Relaxed surfaces of Al2AsSb (I-42d)

Miller indices refer to the conventional cell with roughly a = 5.9 Å, c = 11.8 Å. A slab's termination, or an adsorbate's site, needn't be the most stable one. Unless it was free, the lattice is the bulk crystal's, which may come from another functional.

A (110) slab (12 Al, 6 As and 6 Sb atoms), relaxed in r2SCAN:
24
Lattice="7.2444 0 0 -2.3897 6.8389 0 0 0 24.9824" pbc="T T F"
Sb -2.311 6.758 6.933
As 2.471 3.41 7.089
Al 0.365 2.414 7.712
Al 2.648 5.727 7.81
Al 3.487 2.544 9.16
As 3.532 0.065 9.334
Al -1.24 6.154 9.32
Sb 5.948 3.494 9.421
Al 2.418 6.131 11.347
As 7.173 0.057 11.375
Sb 2.358 3.46 11.421
Al -0.133 2.531 11.62
Al -1.328 5.951 13.362
Sb 3.553 0.041 13.561
Al 3.612 2.711 13.636
As 5.978 3.477 13.607
Sb 7.143 0.075 15.562
As 2.337 3.484 15.649
Al -0.045 2.735 15.663
Al 2.292 5.964 15.823
Al 3.843 2.308 17.172
Al -0.83 5.834 17.27
As 1.276 6.829 17.894
Sb -1.116 3.339 18.05

A (102) slab (20 Al, 10 As and 10 Sb atoms), relaxed in r2SCAN:
40
Lattice="5.9303 0 0 0 16.741 0 0 0 22.869" pbc="T T F"
Sb 3.055 2.11 6.917
Sb 2.988 14.589 6.909
As 2.996 10.46 7.136
As 3.067 6.349 7.153
Al 1.699 0.007 7.73
Al 1.855 4.332 7.683
Al 1.927 8.382 7.782
Al 1.776 12.431 7.831
Al 4.289 10.575 9.23
Al 4.429 14.622 9.178
Al 4.302 1.975 9.295
As 5.789 12.548 9.341
As 5.786 16.715 9.322
Sb 5.785 4.187 9.354
Al 4.162 6.298 9.361
Sb 5.787 8.391 9.378
Al 1.367 0.086 11.301
As 2.872 2.077 11.361
Al 1.533 4.177 11.434
Al 1.197 12.548 11.434
Sb 2.878 14.628 11.363
As 2.872 6.277 11.508
Sb 2.878 10.467 11.506
Al 1.367 8.268 11.568
Al 4.162 2.056 13.508
Sb 5.785 4.167 13.515
As 5.786 8.38 13.547
As 5.789 12.547 13.528
Sb 5.787 16.704 13.491
Al 4.302 6.38 13.574
Al 4.289 14.521 13.639
Al 4.429 10.473 13.691
Al 1.776 12.665 15.038
Al 1.699 8.347 15.139
Al 1.927 16.713 15.087
Al 1.855 4.023 15.186
As 3.067 2.005 15.716
As 2.996 14.635 15.733
Sb 3.055 6.245 15.952
Sb 2.988 10.507 15.96

A (211) slab (16 Al, 8 As and 8 Sb atoms), relaxed in r2SCAN with the first 12 atoms held:
32
Lattice="7.2444 0 0 -0.0376 11.0823 0 0 0 24.375" pbc="T T F"
Sb 7.207 9.496 10.375
Al 4.725 10.411 10.631
As 6.012 5.537 11.022
Al 3.657 6.287 11.21
As 4.817 1.578 11.669
Al 2.462 2.246 12.06
Sb 3.585 8.702 12.315
Al 1.103 9.535 12.774
Sb 2.39 4.744 12.962
Al 7.153 5.659 13.218
As 1.195 0.785 13.609
Al 6.085 1.535 13.798
Sb 5.852 6.541 7.057
Sb 5.137 3.751 7.461
Al 3.884 7.905 8.164
As 3.88 10.342 8.254
Al 2.832 4.151 8.547
As 2.239 6.405 9.117
Al 1.737 10.928 9.108
Al 7.085 6.988 9.399
Sb 1.209 2.37 9.644
Al 5.872 3.257 10.073
As 7.171 7.952 14.231
Al 4.786 8.654 14.732
Sb 5.959 3.948 14.831
Al 2.763 1.282 15.475
Al 3.575 4.88 15.494
Sb 5.038 0.025 15.752
Al 1.489 6.941 15.832
Al 0.793 4.493 16.293
As 3.777 7.174 16.404
As 2.605 3.137 17.006

A (103) slab (32 Al, 16 As and 16 Sb atoms), relaxed in r2SCAN with the first 22 atoms held:
64
Lattice="11.0824 0 0 3.1734 11.4283 0 0 0 27.4028" pbc="T T F"
As 8.665 0.671 11.651
As 10.252 6.385 11.651
Al 10.998 1.401 12.061
Al 12.585 7.116 12.061
As 3.124 5.287 12.471
As 4.711 11.001 12.471
Al 3.787 0.487 12.967
Al 5.374 6.201 12.967
Sb 7.079 4.189 13.291
Sb 8.665 9.903 13.291
Al 9.494 5.218 13.701
Al 11.081 10.932 13.701
Sb 11.033 3.091 14.112
Sb 12.62 8.805 14.112
Al 2.449 3.936 14.436
Al 4.036 9.65 14.436
As 3.905 1.993 14.932
As 5.492 7.707 14.932
Al 6.238 2.723 15.342
Al 7.825 8.437 15.342
As 7.86 0.895 15.752
As 9.446 6.609 15.752
Sb 10.747 5.705 7.248
Sb 9.53 0.489 7.257
Al 9.824 3.087 7.788
As 3.939 4.778 8.183
Al 2.07 6.317 8.329
As 5.598 10.485 8.258
Al 0.758 0.748 8.42
As 9.52 9.585 8.992
As 7.851 3.937 9.181
Al 5.993 5.544 9.17
Al 7.694 11.115 9.258
Al 11.653 10.704 9.557
Al 9.992 5.064 9.686
Sb 13.322 8.539 9.872
Sb 11.794 2.898 10.013
Al 3.194 3.912 10.372
Al 4.716 9.553 10.37
Sb 4.716 1.786 10.831
Sb 6.361 7.518 10.848
Al 8.904 8.426 11.068
Al 7.234 2.606 11.167
Al 10.083 1.803 16.232
Al 11.655 7.672 16.339
Sb 2.291 5.589 16.542
Sb 3.903 11.229 16.581
Al 3.161 0.75 17.031
Al 4.717 6.57 17.033
Sb 6.304 4.412 17.386
Sb 7.944 10.038 17.539
Al 8.957 5.345 17.709
Al 10.496 11.024 17.851
As 10.205 3.274 18.207
Al 1.523 3.707 18.187
Al 3.045 9.334 18.191
As 11.758 8.967 18.424
Al 5.185 2.596 18.992
Al 6.907 8.048 19.07
As 2.878 2.001 19.169
As 4.522 7.698 19.199
Al 8.097 3.574 19.62
Sb 8.666 6.288 20.147
Sb 7.029 1.183 20.151
